Relaxed point defects in Sr5Ga6O14 (P21/c)

Each is one defect in a periodic cell, named by the atoms that it adds and removes. Nearby atoms may have rearranged, and its site needn't be the most stable one. Unless it was free, the lattice is the bulk crystal's, which may come from another functional.

Hf in place of one Sr atom (Ga24HfO56Sr19, charge +1, atomic moments summing to 0.6 μB), loosely relaxed in r2SCAN:
100
Lattice="8.1558 -8.1909 -0.0025 -8.1558 -8.1909 0.0025 -7.7157 0 -10.8826" pbc="T T T"
Sr -2.919 -6.238 -10.85
Sr -11.079 -6.126 -10.879
Sr -7.627 -16.352 -10.778
Sr -12.593 -10.232 -10.776
Sr -9.096 -11.653 -10.464
Sr -8.951 -3.338 -10.506
O -8.659 -5.934 -9.881
O -8.656 -14.158 -9.772
O -2.99 -11.885 -9.585
O -11.208 -11.841 -9.521
O -3.215 -8.394 -9.497
O -5.087 -6.097 -9.363
O -5.168 -14.278 -9.338
O -5.989 -8.991 -9.268
O -11.318 -8.165 -9.283
O -6.486 -3.473 -9.215
O -8.708 -9.696 -9.131
O -5.915 -0.767 -9.128
O -6.739 -11.807 -8.987
O -0.473 -9.624 -9.039
Ga -4.76 -7.777 -8.6
Ga -12.935 -7.703 -8.468
Ga -7.074 -10.107 -8.264
Ga -10.047 -8.871 -8.175
Ga -1.985 -8.924 -8.244
Ga -5.687 -4.772 -8.157
Ga -5.769 -13.088 -8.062
Ga -8.707 -5.963 -8.066
Ga -7.011 -1.903 -8.066
Ga -0.628 -6.025 -7.962
Ga -2.922 -11.857 -7.777
Ga -2.864 -3.592 -7.726
O -9.204 -7.553 -7.169
O -1.579 -7.426 -7.216
O -7.075 -5.575 -7.206
O -9.801 -4.81 -7.074
O -1.482 -4.634 -7.057
O -7.061 -14.076 -7.015
O -2.564 -10.191 -6.992
O -4.521 -12.4 -6.905
O -10.732 -10.087 -6.938
O -4.416 -4.254 -6.901
O -4.636 -7.824 -6.796
O -4.792 -15.727 -6.607
O -7.115 -10.004 -6.451
O 0.945 -8.906 -6.429
Sr -6.698 -7.448 -5.782
Hf 1.631 -7.322 -5.576
Sr -3.254 -6.186 -5.603
Sr -7.858 -12.235 -5.451
Sr -4.658 -10.158 -5.468
Sr -3.042 -14.36 -5.442
Sr -8.014 -4.226 -5.366
Sr -4.588 -2.03 -5.393
Sr -1.242 -8.936 -5.241
Sr -9.231 -8.965 -5.107
O -0.167 -6.571 -4.513
O -8.83 -6.405 -4.381
O -3.3 -8.597 -4.124
O 2.859 -6.236 -4.06
O -3.175 -0.443 -4.107
O -3.189 -12.248 -3.976
O -5.303 -6.214 -3.972
O -3.25 -4.052 -3.999
O 1.744 -8.743 -3.857
O -6.112 -3.388 -3.886
O -6.069 -11.584 -3.802
O -0.637 -10.694 -3.721
O -6.671 -8.81 -3.683
O -0.63 -2.619 -3.702
Ga -4.807 -12.757 -3.178
Ga -4.863 -4.575 -3.171
Ga 1.042 -10.32 -2.95
Ga -7.154 -10.402 -2.827
Ga -2.008 -3.446 -2.777
Ga -1.993 -11.543 -2.744
Ga -5.822 -7.478 -2.693
Ga 2.456 -7.465 -2.666
Ga -0.575 -6.395 -2.69
Ga -0.688 -14.521 -2.561
Ga -3.063 -8.675 -2.334
Ga 5.218 -8.716 -2.312
O -1.052 -4.771 -1.883
O -1.106 -12.865 -1.772
O -1.741 -7.509 -1.778
O 0.994 -6.832 -1.757
O -7.199 -6.694 -1.724
O -1.72 -15.723 -1.596
O -2.673 -10.329 -1.508
O 3.644 -8.123 -1.471
O -2.606 -2.198 -1.527
O -4.609 -8.086 -1.44
O 3.458 -4.77 -1.402
O -4.716 -4.552 -1.37
O 1.02 -10.38 -1.138
O 0.951 -2.29 -1.023
Sr 1.316 -12.947 -0.373
Sr 1.331 -4.882 -0.372
Sr 3.397 -10.259 -0.042
Sr -0.04 -8.258 -0.034

Hf in place of one Sr atom (Ga24HfO56Sr19), loosely relaxed in r2SCAN:
100
Lattice="8.1558 -8.1909 -0.0025 -8.1558 -8.1909 0.0025 -7.7157 0 -10.8826" pbc="T T T"
Sr -11.107 -6.191 -10.84
Sr -9.025 -3.446 -10.541
Sr -9.04 -11.666 -10.426
O -8.716 -5.991 -9.879
O -8.591 -14.187 -9.783
O -3.022 -11.886 -9.55
O -11.235 -11.747 -9.512
O -3.141 -8.324 -9.499
O -5.029 -6.058 -9.447
O -5.978 -8.901 -9.34
O -11.394 -8.25 -9.272
O -5.094 -14.247 -9.244
O -6.571 -3.557 -9.227
O -5.981 -0.743 -9.157
O -0.538 -9.709 -9.138
O -8.699 -9.644 -9.105
O -6.658 -11.748 -8.895
Ga -4.714 -7.727 -8.657
Ga -12.985 -7.712 -8.435
Ga -7.028 -10.021 -8.299
Ga -7.066 -2 -8.306
Ga -10.085 -8.892 -8.157
Ga -1.944 -8.893 -8.23
Ga -5.67 -4.827 -8.195
Ga -8.708 -5.961 -8.06
Ga -5.667 -13.004 -7.994
Ga -0.546 -6.026 -7.974
Ga -2.825 -11.791 -7.754
Ga -2.931 -3.591 -7.719
O -7.038 -5.672 -7.267
O -9.366 -7.487 -7.167
O -1.224 -7.548 -7.169
O -9.65 -4.685 -7.075
O -1.587 -4.73 -7.122
O -7.047 -13.871 -6.999
O -2.519 -10.131 -6.979
O -10.702 -10.119 -6.893
O -4.55 -7.758 -6.852
O -4.498 -4.209 -6.906
O -4.391 -12.375 -6.846
O -4.891 -15.664 -6.608
O 1.028 -10.352 -6.528
O -7.09 -9.864 -6.49
Sr -6.625 -7.482 -5.791
Sr -8.062 -11.989 -5.577
Sr -2.962 -14.189 -5.485
Sr -3.095 -6.275 -5.537
Sr -4.806 -1.864 -5.464
Sr -4.521 -10.114 -5.422
Hf 1.822 -6.744 -5.32
Sr -7.706 -4.221 -5.311
Sr -0.758 -9.074 -5.248
Sr -9.313 -8.813 -5.078
O -0.108 -6.198 -4.51
O 1.644 -8.436 -4.449
O -8.841 -6.371 -4.373
O -2.973 -8.555 -4.229
O -5.058 -14.139 -4.139
O -3.255 -0.496 -4.132
O -3.225 -11.975 -3.993
O -5.299 -6.177 -3.982
O -6.165 -11.568 -3.868
O -3.112 -4.237 -3.921
O 2.172 -11.501 -3.681
O -6.551 -8.798 -3.705
O -0.665 -2.46 -3.687
O -0.515 -10.866 -3.59
Ga -4.795 -12.583 -3.165
Ga -4.773 -4.578 -3.105
Ga -7.151 -10.356 -2.854
Ga -1.97 -3.391 -2.766
Ga -2 -11.501 -2.695
Ga -5.835 -7.419 -2.694
Ga -0.534 -6.241 -2.698
Ga -0.774 -14.509 -2.558
Ga 1.02 -10.493 -2.516
Ga 1.968 -8.295 -2.504
Ga -2.962 -8.574 -2.421
Ga 5.078 -8.727 -2.342
O -1.763 -7.311 -1.802
O 1.016 -6.823 -1.829
O -0.903 -4.624 -1.848
O -1.444 -12.987 -1.705
O 6.382 -7.603 -1.666
O -7.27 -6.722 -1.749
O -2.535 -10.167 -1.491
O 3.545 -8.108 -1.501
O -4.547 -8.046 -1.529
O -2.692 -2.211 -1.526
O -4.656 -12.585 -1.369
O -4.718 -4.655 -1.295
O 0.965 -2.211 -1.044
O 0.752 -10.921 -0.741
Sr 1.378 -4.86 -0.46
Sr 1.335 -13.167 -0.186
Sr -0.152 -8.26 -0.081
Sr 4.79 -6.175 -0.149
Sr 3.339 -10.324 -0.01
Sr -4.795 -10.2 -0.014
Sr -0.034 -0.074 -0.005

Hf in place of one Sr atom (Ga24HfO56Sr19, charge +2), relaxed in HSE06:
100
Lattice="8.1558 -8.1909 -0.0025 -8.1558 -8.1909 0.0025 -7.7157 0 -10.8826" pbc="T T T"
Sr -7.702 -16.35 -10.87
Sr -12.509 -10.122 -10.822
Sr -9.082 -11.631 -10.472
Sr -8.979 -3.35 -10.506
O -8.653 -14.165 -9.775
O -8.63 -5.888 -9.839
O -2.973 -11.832 -9.572
O -11.212 -11.8 -9.54
O -3.224 -8.318 -9.486
O -5.102 -14.209 -9.32
O -5.972 -8.977 -9.259
O -11.306 -8.173 -9.3
O -5.132 -6.034 -9.331
O -14.068 -8.831 -9.242
O -8.685 -9.665 -9.139
O -0.511 -9.582 -9.074
O -6.757 -11.813 -8.938
O -6.589 -3.368 -8.887
Ga -4.78 -7.733 -8.606
Ga -12.897 -7.644 -8.514
Ga -7.062 -10.093 -8.266
Ga -10.034 -8.865 -8.185
Ga -2.02 -8.887 -8.243
Ga -7.029 -1.68 -8.225
Ga -5.698 -4.78 -8.064
Ga -5.755 -13.073 -8.036
Ga -0.617 -6.03 -7.976
Ga -8.704 -5.946 -8.032
Ga -2.91 -11.841 -7.773
Ga -2.855 -3.59 -7.748
O -9.258 -7.526 -7.168
O -1.462 -7.47 -7.195
O -1.614 -12.951 -7.063
O -7.084 -5.58 -7.136
O -1.498 -4.662 -7.081
O -7.042 -14.13 -7.017
O -2.557 -10.169 -7.01
O -10.709 -10.095 -6.967
O -4.499 -12.387 -6.905
O -4.409 -4.202 -6.888
O -4.619 -7.756 -6.815
O -4.806 -15.75 -6.654
O -7.1 -9.987 -6.459
O 1.114 -9.213 -6.474
Sr -6.657 -7.467 -5.739
Hf 1.649 -7.404 -5.591
Sr -3.225 -6.194 -5.578
Sr -3.03 -14.387 -5.472
Sr -7.851 -12.259 -5.468
Sr -4.641 -10.163 -5.465
Sr -8.026 -4.309 -5.268
Sr -4.522 -2.061 -5.344
Sr -1.197 -8.979 -5.237
Sr -9.204 -8.986 -5.122
O -0.149 -6.609 -4.517
O -8.824 -6.426 -4.36
O -3.238 -8.602 -4.155
O 2.818 -6.298 -4.136
O -3.141 -0.463 -4.126
O -3.2 -12.293 -3.981
O -3.255 -4.042 -3.981
O 1.691 -8.752 -3.86
O -5.291 -6.211 -3.944
O -6.11 -3.392 -3.872
O -6.067 -11.608 -3.824
O -0.641 -10.738 -3.71
O -0.602 -2.641 -3.696
O -6.632 -8.828 -3.635
Ga -4.828 -12.802 -3.231
Ga -4.858 -4.572 -3.154
Ga 1.029 -10.348 -2.933
Ga -2.021 -11.57 -2.752
Ga -7.127 -10.434 -2.824
Ga -1.995 -3.449 -2.781
Ga -5.818 -7.466 -2.67
Ga 2.424 -7.462 -2.671
Ga -0.559 -6.399 -2.694
Ga -0.699 -14.515 -2.551
Ga -3.026 -8.667 -2.368
Ga 5.212 -8.718 -2.337
O -1.102 -4.8 -1.885
O -1.139 -12.874 -1.768
O -1.684 -7.552 -1.791
O 1.008 -6.775 -1.75
O -7.207 -6.688 -1.72
O -1.749 -15.713 -1.62
O -2.714 -10.34 -1.555
O 3.626 -8.157 -1.525
O -4.551 -8.04 -1.47
O 3.415 -4.905 -1.48
O -2.575 -2.185 -1.544
O -4.721 -4.551 -1.361
O 1.018 -10.388 -1.13
O 1.012 -2.334 -1.015
Sr 1.338 -12.967 -0.336
Sr 1.367 -4.845 -0.332
Sr 3.404 -10.242 -0.051
Sr 0.001 -8.233 -0.032
Sr 4.804 -6.221 -0.012
Sr -3.322 -6.107 -0.038

Hf in place of one Sr atom (Ga24HfO56Sr19), loosely relaxed in HSE06:
100
Lattice="8.1558 -8.1909 -0.0025 -8.1558 -8.1909 0.0025 -7.7157 0 -10.8826" pbc="T T T"
Sr -11.107 -6.194 -10.84
Sr -9.027 -3.442 -10.548
Sr -9.033 -11.661 -10.437
O -8.734 -5.985 -9.86
O -8.592 -14.184 -9.768
O -3.007 -11.868 -9.552
O -11.211 -11.742 -9.515
O -3.141 -8.316 -9.486
O -5.044 -6.062 -9.437
O -5.973 -8.903 -9.333
O -11.397 -8.244 -9.259
O -5.098 -14.245 -9.228
O -6.568 -3.559 -9.222
O -5.987 -0.74 -9.158
O -0.535 -9.707 -9.144
O -8.695 -9.637 -9.112
O -6.646 -11.743 -8.883
Ga -4.715 -7.727 -8.659
Ga -12.992 -7.714 -8.441
Ga -7.029 -10.019 -8.303
Ga -7.064 -2 -8.314
Ga -10.085 -8.894 -8.163
Ga -1.937 -8.889 -8.237
Ga -5.682 -4.83 -8.191
Ga -5.667 -13.002 -7.987
Ga -8.719 -5.965 -8.049
Ga -0.554 -6.02 -7.967
Ga -2.824 -11.789 -7.762
Ga -2.922 -3.595 -7.726
O -7.052 -5.667 -7.261
O -1.214 -7.552 -7.178
O -9.37 -7.495 -7.172
O -9.671 -4.696 -7.078
O -1.585 -4.73 -7.111
O -7.05 -13.864 -6.996
O -2.513 -10.131 -7
O -4.386 -12.363 -6.864
O -10.699 -10.123 -6.911
O -4.557 -7.745 -6.859
O -4.492 -4.207 -6.933
O -4.91 -15.671 -6.619
O 1.026 -10.351 -6.54
O -7.085 -9.857 -6.501
Sr -6.616 -7.475 -5.786
Sr -8.036 -11.984 -5.577
Sr -2.971 -14.181 -5.481
Sr -3.106 -6.277 -5.532
Sr -4.496 -10.11 -5.425
Sr -4.811 -1.87 -5.444
Hf 1.824 -6.742 -5.324
Sr -7.73 -4.208 -5.322
Sr -0.758 -9.077 -5.245
Sr -9.319 -8.816 -5.083
O -0.095 -6.198 -4.49
O 1.651 -8.427 -4.431
O -8.853 -6.368 -4.361
O -5.067 -14.115 -4.161
O -2.959 -8.557 -4.223
O -3.243 -0.506 -4.126
O -3.23 -11.975 -3.981
O -5.292 -6.188 -3.961
O -6.15 -11.542 -3.864
O -3.126 -4.232 -3.901
O 2.158 -11.522 -3.673
O -6.563 -8.784 -3.696
O -0.66 -2.468 -3.694
O -0.516 -10.867 -3.592
Ga -4.802 -12.577 -3.171
Ga -4.779 -4.586 -3.097
Ga -7.15 -10.348 -2.864
Ga -1.965 -3.392 -2.773
Ga -1.997 -11.505 -2.704
Ga -5.84 -7.422 -2.683
Ga -0.526 -6.239 -2.686
Ga -0.773 -14.513 -2.552
Ga 1.014 -10.51 -2.513
Ga 1.957 -8.288 -2.49
Ga -2.95 -8.571 -2.421
Ga 5.078 -8.727 -2.342
O -1.743 -7.325 -1.802
O 1.015 -6.817 -1.811
O -0.914 -4.626 -1.85
O -1.447 -12.987 -1.72
O 6.372 -7.597 -1.665
O -7.273 -6.724 -1.74
O -2.54 -10.174 -1.514
O -4.539 -8.051 -1.544
O 3.54 -8.128 -1.514
O -2.681 -2.209 -1.54
O -4.678 -12.615 -1.382
O -4.722 -4.671 -1.294
O 0.977 -2.204 -1.062
O 0.761 -10.949 -0.748
Sr 1.378 -4.857 -0.454
Sr 1.345 -13.177 -0.178
Sr 4.778 -6.177 -0.155
Sr -0.141 -8.241 -0.063
Sr 3.348 -10.327 -0.011
Sr -4.785 -10.212 -0.018
Sr -0.036 -0.079 -0.012

Hf in place of one Sr atom (Ga24HfO56Sr19, charge +1, atomic moments summing to 0.6 μB), relaxed in HSE06:
100
Lattice="8.1558 -8.1909 -0.0025 -8.1558 -8.1909 0.0025 -7.7157 0 -10.8826" pbc="T T T"
Sr -2.928 -6.235 -10.86
Sr -11.079 -6.125 -10.877
Sr -7.642 -16.348 -10.781
Sr -12.592 -10.227 -10.778
Sr -9.099 -11.647 -10.47
Sr -8.954 -3.345 -10.514
O -8.674 -5.937 -9.863
O -8.668 -14.158 -9.755
O -2.976 -11.871 -9.583
O -11.197 -11.822 -9.52
O -3.229 -8.38 -9.486
O -5.093 -6.095 -9.355
O -5.172 -14.27 -9.321
O -5.995 -8.985 -9.266
O -11.328 -8.164 -9.267
O -6.482 -3.479 -9.213
O -8.705 -9.688 -9.135
O -0.496 -9.62 -9.062
O -5.918 -0.751 -9.138
O -6.733 -11.803 -8.98
Ga -4.775 -7.772 -8.6
Ga -12.942 -7.696 -8.469
Ga -7.073 -10.104 -8.271
Ga -1.993 -8.916 -8.251
Ga -10.048 -8.871 -8.181
Ga -5.697 -4.775 -8.155
Ga -5.767 -13.078 -8.056
Ga -8.713 -5.967 -8.057
Ga -7.028 -1.882 -8.104
Ga -0.64 -6.025 -7.954
Ga -2.912 -11.852 -7.782
Ga -2.866 -3.595 -7.729
O -9.22 -7.554 -7.174
O -1.57 -7.434 -7.22
O -7.081 -5.58 -7.203
O -9.797 -4.803 -7.075
O -1.498 -4.642 -7.056
O -7.067 -14.058 -7.009
O -2.559 -10.187 -7.008
O -10.732 -10.091 -6.953
O -4.51 -12.387 -6.924
O -4.421 -4.247 -6.917
O -4.652 -7.811 -6.803
O -4.796 -15.713 -6.615
O -7.116 -10.005 -6.463
O 0.953 -8.9 -6.44
Sr -6.693 -7.45 -5.764
Hf 1.627 -7.319 -5.572
Sr -3.267 -6.19 -5.605
Sr -7.87 -12.233 -5.453
Sr -4.651 -10.156 -5.472
Sr -3.046 -14.358 -5.439
Sr -8.006 -4.248 -5.357
Sr -4.564 -2.025 -5.37
Sr -1.222 -8.943 -5.246
Sr -9.229 -8.966 -5.12
O -0.17 -6.566 -4.495
O -8.83 -6.403 -4.363
O -3.27 -8.613 -4.126
O -3.152 -0.458 -4.101
O -3.197 -12.26 -3.959
O 2.858 -6.249 -4.042
O -3.253 -4.056 -3.982
O -5.297 -6.216 -3.946
O -6.104 -3.39 -3.882
O -6.073 -11.588 -3.804
O 1.738 -8.746 -3.843
O -0.625 -10.716 -3.73
O -6.657 -8.81 -3.667
O -0.627 -2.615 -3.701
Ga -4.818 -12.759 -3.178
Ga -4.861 -4.576 -3.162
Ga 1.043 -10.331 -2.95
Ga -1.988 -11.552 -2.752
Ga -7.149 -10.403 -2.833
Ga -2.002 -3.448 -2.782
Ga -5.822 -7.479 -2.677
Ga 2.444 -7.473 -2.656
Ga -0.574 -6.394 -2.681
Ga -0.686 -14.524 -2.55
Ga -3.047 -8.678 -2.34
Ga 5.225 -8.712 -2.314
O -1.064 -4.775 -1.892
O -1.109 -12.869 -1.777
O -1.729 -7.519 -1.78
O 0.993 -6.826 -1.75
O -7.2 -6.698 -1.714
O -1.721 -15.723 -1.598
O -2.665 -10.335 -1.532
O -4.59 -8.086 -1.455
O 3.648 -8.129 -1.488
O -2.601 -2.197 -1.545
O 3.443 -4.786 -1.412
O -4.73 -4.564 -1.367
O 1.032 -10.385 -1.146
O 0.964 -2.288 -1.037
Sr 1.319 -12.955 -0.362
Sr 1.338 -4.88 -0.371
Sr 3.403 -10.254 -0.041
Sr -0.031 -8.26 -0.038

Ge in place of one Ga atom (Ga23GeO56Sr20, charge +1), relaxed in r2SCAN:
100
Lattice="8.1558 -8.1909 -0.0025 -8.1558 -8.1909 0.0025 -7.7157 0 -10.8826" pbc="T T T"
Sr -4.373 -10.262 -10.858
Sr -9.018 -3.328 -10.563
Sr -9.045 -11.556 -10.542
O -8.603 -14.097 -9.871
O -8.601 -5.902 -9.872
O -2.979 -11.849 -9.563
O -11.153 -11.779 -9.538
O -3.058 -8.29 -9.446
O -11.268 -8.231 -9.361
O -5.003 -6.042 -9.389
O -4.999 -14.286 -9.347
O -5.914 -8.861 -9.252
O -14.034 -8.822 -9.209
O -6.418 -11.659 -9.136
O -8.616 -9.674 -9.127
O -0.417 -9.66 -9.116
O -6.405 -3.433 -9.13
Ge -12.804 -7.693 -8.595
Ga -4.635 -7.705 -8.59
Ga -6.955 -10.064 -8.288
Ga -6.96 -1.885 -8.253
Ga -9.985 -8.908 -8.163
Ga -1.847 -8.889 -8.2
Ga -5.627 -12.977 -8.105
Ga -8.665 -5.969 -8.057
Ga -0.523 -5.966 -8.06
Ga -5.607 -4.802 -8.135
Ga -2.817 -11.805 -7.763
Ga -2.847 -3.595 -7.741
O -7.023 -13.786 -7.216
O -1.033 -7.55 -7.197
O -9.202 -7.547 -7.19
O -7.017 -5.585 -7.222
O -9.705 -4.766 -7.087
O -1.559 -4.75 -7.102
O -2.452 -10.147 -6.964
O -4.529 -15.839 -6.861
O -4.385 -12.396 -6.897
O -10.652 -10.119 -6.931
O -4.409 -4.188 -6.884
O -4.482 -7.733 -6.791
O -7.029 -10.005 -6.476
O 1.165 -9.97 -6.453
Sr -6.594 -7.458 -5.789
Sr 1.499 -7.437 -5.739
Sr -3.08 -14.321 -5.45
Sr -3.099 -6.168 -5.487
Sr -7.935 -12.279 -5.448
Sr -4.597 -10.233 -5.423
Sr -7.919 -4.116 -5.435
Sr -4.61 -2.086 -5.352
Sr -1.115 -8.951 -5.112
Sr -9.232 -8.911 -5.072
O -8.835 -6.367 -4.426
O -0.669 -6.398 -4.434
O -3.221 -8.685 -4.101
O -3.225 -0.452 -4.127
O -3.296 -12.208 -3.982
O 2.911 -6.239 -3.951
O -3.305 -4.02 -3.991
O -5.235 -6.268 -3.939
O -6.142 -11.602 -3.801
O 2.007 -11.641 -3.783
O -0.675 -10.805 -3.683
O -6.715 -8.819 -3.678
O 1.506 -8.841 -3.684
O -0.69 -2.623 -3.679
Ga -4.882 -12.771 -3.137
Ga -4.872 -4.614 -3.134
Ga -2.076 -11.584 -2.756
Ga -7.204 -10.417 -2.833
Ga 0.965 -10.421 -2.835
Ga -2.094 -3.401 -2.756
Ga -5.851 -7.502 -2.684
Ga 2.316 -7.486 -2.695
Ga -0.733 -14.504 -2.615
Ga -0.743 -6.326 -2.621
Ga -3.068 -8.693 -2.302
Ga 5.088 -8.677 -2.325
O -1.251 -12.922 -1.754
O -7.247 -6.698 -1.764
O 0.903 -6.708 -1.784
O -1.287 -4.749 -1.753
O -1.785 -15.716 -1.667
O -1.79 -7.531 -1.653
O -2.687 -10.35 -1.497
O 3.526 -8.094 -1.454
O -2.692 -2.143 -1.516
O -4.645 -8.129 -1.439
O -4.726 -4.578 -1.333
O 3.412 -4.551 -1.335
O 0.903 -10.487 -1.02
O 0.884 -2.299 -1.018
Sr 1.296 -12.998 -0.372
Sr 1.294 -4.877 -0.32
Sr -3.269 -6.082 -0.094
Sr 4.827 -6.135 -0.054
Sr -0.026 -16.376 -0.035
Sr -4.84 -10.344 -0.043
Sr 0.025 -8.215 -0.031

Ge in place of one Ga atom (Ga23GeO56Sr20, charge -1), loosely relaxed in r2SCAN:
100
Lattice="8.1558 -8.1909 -0.0025 -8.1558 -8.1909 0.0025 -7.7157 0 -10.8826" pbc="T T T"
Sr -4.4 -10.279 -10.793
Sr -7.92 -8.207 -10.769
Sr -15.718 -8.107 -10.806
Sr -9.26 -11.288 -10.684
Sr -9.013 -3.307 -10.555
O -10.329 -8.831 -10.278
O -8.632 -5.836 -9.893
O -8.6 -14.029 -9.849
O -2.929 -11.807 -9.519
O -3.089 -3.718 -9.545
O -3.075 -8.292 -9.436
O -5.016 -6.036 -9.396
O -5.055 -14.39 -9.284
O -5.969 -8.817 -9.223
O -6.075 -11.623 -9.115
O -0.396 -9.604 -9.116
O -6.499 -3.465 -9.11
O -5.769 -0.688 -9.085
O -8.525 -10.038 -8.855
Ga -4.656 -7.692 -8.598
Ga -10.059 -8.939 -8.451
Ge -12.549 -7.782 -8.42
Ga -6.831 -10.153 -8.225
Ga -1.844 -8.872 -8.2
Ga -6.943 -1.875 -8.227
Ga -5.546 -13.062 -8.08
Ga -8.668 -5.967 -8.077
Ga -5.614 -4.799 -8.142
Ga -0.545 -5.884 -8.04
Ga -2.876 -3.574 -7.753
Ga -2.793 -11.817 -7.723
O -9.173 -7.619 -7.387
O -7.061 -13.664 -7.193
O -1.039 -7.511 -7.202
O -7.01 -5.63 -7.233
O -10.77 -10.054 -7.046
O -2.444 -10.134 -6.953
O -9.672 -4.778 -7.046
O -1.614 -4.726 -7.045
O -4.455 -4.152 -6.872
O -4.332 -12.448 -6.839
O -4.46 -7.69 -6.802
O -4.717 -15.812 -6.662
O -6.867 -10.037 -6.398
O 1.085 -10.011 -6.42
Sr -6.58 -7.516 -5.821
Sr 1.365 -7.374 -5.729
Sr -3.115 -6.139 -5.457
Sr -3.151 -14.348 -5.434
Sr -7.939 -12.219 -5.426
Sr -4.571 -10.267 -5.37
Sr -7.837 -4.165 -5.425
Sr -4.66 -1.976 -5.387
Sr -9.308 -8.925 -5.267
Sr -1.135 -8.971 -5.12
O -8.872 -6.417 -4.425
O -0.654 -6.34 -4.441
O -3.235 -8.6 -4.156
O -3.192 -0.45 -4.103
O -3.36 -12.262 -4.041
O -5.289 -6.182 -3.968
O 2.838 -6.244 -3.899
O -3.289 -4.026 -3.945
O -6.176 -11.594 -3.743
O 2.038 -11.575 -3.745
O -0.683 -10.855 -3.727
O -6.67 -8.784 -3.686
O 1.442 -8.821 -3.669
O -0.704 -2.501 -3.699
Ga -4.918 -12.782 -3.109
Ga -4.869 -4.57 -3.079
Ga -2.113 -11.642 -2.855
Ga 0.925 -10.405 -2.821
Ga -7.217 -10.346 -2.821
Ga -2.05 -3.37 -2.762
Ga -5.875 -7.422 -2.708
Ga -0.766 -14.543 -2.606
Ga 2.283 -7.509 -2.64
Ga -0.702 -6.294 -2.626
Ga 5.119 -8.695 -2.298
Ga -3.102 -8.645 -2.344
O -1.345 -12.949 -1.78
O -1.841 -7.444 -1.751
O -7.26 -6.63 -1.767
O -1.103 -4.654 -1.804
O -2.849 -10.386 -1.729
O 0.869 -6.779 -1.696
O -1.736 -15.773 -1.596
O -4.674 -8.066 -1.479
O 3.543 -8.117 -1.453
O -2.725 -2.178 -1.504
O -4.781 -4.625 -1.276
O 3.413 -4.588 -1.32
O 0.798 -10.487 -1.012
O 0.904 -2.196 -1.005
Sr 1.188 -12.944 -0.283
Sr 1.292 -4.867 -0.32
Sr -4.799 -10.242 -0.007
Sr -3.363 -6.247 -0.003
Sr 4.853 -6.112 -0.019

Ge in place of one Ga atom (Ga23GeO56Sr20, atomic moments summing to 0.7 μB), loosely relaxed in r2SCAN:
100
Lattice="8.1558 -8.1909 -0.0025 -8.1558 -8.1909 0.0025 -7.7157 0 -10.8826" pbc="T T T"
Sr -4.39 -10.264 -10.851
Sr 0.372 -8.178 -10.866
Sr -9.034 -11.54 -10.536
Sr -9.053 -3.378 -10.509
O -8.628 -14.083 -9.86
O -8.624 -5.928 -9.85
O -11.164 -11.792 -9.549
O -3.021 -11.825 -9.534
O -5.032 -14.237 -9.368
O -11.247 -8.299 -9.415
O -3.069 -8.268 -9.433
O -5.017 -6.032 -9.381
O -5.925 -8.849 -9.247
O -5.95 -0.666 -9.249
O -6.453 -11.645 -9.116
O -8.621 -9.668 -9.104
O -0.481 -9.692 -9.094
O -6.459 -3.46 -9.118
Ga -12.826 -7.712 -8.574
Ga -4.648 -7.693 -8.588
Ga -6.969 -10.049 -8.276
Ga -6.982 -1.87 -8.268
Ga -10.031 -8.902 -8.17
Ga -1.88 -8.897 -8.177
Ga -5.632 -12.989 -8.118
Ga -0.529 -5.977 -8.05
Ga -5.631 -4.797 -8.125
Ga -8.681 -5.982 -8.036
Ga -2.861 -3.602 -7.75
Ga -2.837 -11.805 -7.739
O -7.052 -13.75 -7.195
O -9.228 -7.552 -7.167
O -1.032 -7.564 -7.189
O -7.028 -5.599 -7.208
O -9.705 -4.755 -7.079
O -1.613 -4.795 -7.106
O -4.406 -12.394 -6.884
O -10.589 -10.163 -6.912
O -2.484 -10.143 -6.932
O -4.43 -4.169 -6.882
O -4.511 -15.931 -6.774
O -4.484 -7.72 -6.788
O -7.026 -9.973 -6.462
O 1.123 -9.994 -6.456
Sr -6.591 -7.449 -5.79
Sr 1.533 -7.426 -5.765
Sr -3.095 -14.363 -5.478
Sr -3.097 -6.174 -5.466
Sr 0.126 -4.058 -5.479
Sr -4.589 -10.238 -5.427
Sr -7.904 -4.1 -5.434
Sr -4.596 -2.004 -5.418
Sr -9.203 -8.918 -5.055
Sr -1.08 -8.942 -5.095
O -8.833 -6.374 -4.412
O -0.683 -6.372 -4.426
O -3.214 -8.67 -4.113
O -3.177 -0.503 -4.096
O -3.301 -12.2 -3.984
O -3.219 -3.994 -3.966
O -6.189 -11.699 -3.922
O 2.943 -6.275 -3.933
O -5.238 -6.23 -3.93
O 2.058 -11.598 -3.796
O -0.667 -10.818 -3.677
O -6.76 -8.795 -3.686
O 1.46 -8.822 -3.683
O -0.518 -2.571 -3.551
Ga -4.883 -12.787 -3.154
Ga -4.82 -4.567 -3.134
Ga -2.087 -11.572 -2.751
Ga 0.976 -10.422 -2.832
Ge -6.991 -10.427 -2.749
Ga -5.866 -7.469 -2.676
Ga 2.298 -7.493 -2.68
Ga -2.011 -3.363 -2.718
Ga -0.753 -14.494 -2.6
Ga -0.747 -6.318 -2.611
Ga -3.083 -8.682 -2.31
Ga 5.088 -8.682 -2.297
O 0.894 -6.711 -1.764
O -1.263 -12.907 -1.745
O -1.8 -7.524 -1.66
O -7.271 -6.705 -1.746
O -1.254 -4.743 -1.732
O -1.824 -15.679 -1.643
O -2.68 -10.328 -1.493
O -2.676 -2.141 -1.483
O -4.638 -8.066 -1.446
O 3.505 -8.129 -1.449
O 3.391 -4.577 -1.352
O -4.718 -4.565 -1.331
O 0.904 -10.49 -1.018
O 0.692 -2.297 -0.958
Sr 1.319 -13.029 -0.33
Sr 1.289 -4.86 -0.317
Sr -4.855 -10.254 0.001
Sr -0.019 -8.211 -0.018
Sr -3.332 -6.134 -0.028
Sr 4.814 -6.104 -0.04
